Relaxed point defects in CaBiPO5 (P-1)

Each is one defect in a periodic cell, named by the atoms that it adds and removes. Nearby atoms may have rearranged, and its site needn't be the most stable one. Unless it was free, the lattice is the bulk crystal's, which may come from another functional.

One interstitial Li atom (Bi8Ca8LiO40P8, net moment 1 μB), relaxed in r2SCAN+rVV10 with the lattice free:
65
Lattice="-5.2945 4.5429 6.4318 2.7056 9.5462 0.9875 -17.9264 14.9634 7.4075" pbc="T T T"
Bi -1.425 2.038 1.929
O -0.013 7.421 2.13
O -0.163 9.904 2.193
Bi -3.916 7.051 2.376
O -2.209 8.597 2.67
P -0.681 8.601 2.857
O -2.281 5.346 3.088
P -3.184 13.82 3.385
O -4.704 10.366 3.609
O -8.008 9.261 4.405
O -2.8 14.042 4.846
Bi -6.382 7.481 5.058
P -4.259 10.295 5.08
O -2.728 10.2 5.158
O -10.473 10.88 5.178
P -6.839 15.311 5.543
Bi -8.89 12.49 5.556
O -5.317 15.47 5.703
O -4.844 9.046 5.792
O -12.7 11.955 5.808
O -4.776 11.492 5.903
Ca -9.539 8.936 6.241
O -7.589 16.468 6.225
O -7.238 14.012 6.288
O -5.72 6.001 6.502
Ca -4.231 13.678 6.672
O -9.746 19.031 6.686
O -7.414 8.078 6.813
Ca -11.983 13.948 6.792
O -8.26 10.963 7.034
O -9.833 13.121 7.333
Ca -14.379 18.871 7.311
Ca -6.258 10.012 7.568
O -10.645 15.957 7.588
O -12.249 18.088 7.81
O -10.789 10.079 8
Ca -8.508 15.122 8.139
Ca -16.277 15.577 8.064
O -13.103 21.007 8.059
O -12.994 12.587 8.637
O -13.183 15.06 8.622
Ca -10.981 20.128 8.578
Li -16.431 21.721 8.599
O -15.004 22.986 8.587
O -15.49 17.604 9.089
O -15.198 13.751 9.18
O -7.764 17.16 9.173
O -15.74 20.074 9.153
P -13.658 13.774 9.34
Bi -11.613 16.633 9.329
O -10.013 18.233 9.681
O -17.732 18.688 9.685
P -16.202 18.743 9.825
Bi -13.991 21.644 9.902
O -17.687 15.395 9.987
O -12.469 19.748 10.478
O -15.809 18.74 11.321
P -17.303 15.365 11.478
O -18.252 23.529 11.765
P -19.817 20.322 11.993
O -18.281 20.381 12.145
Bi -16.6 21.948 12.474
O -20.271 19.01 12.693
O -20.515 21.478 12.716
Bi -19.039 26.914 12.905
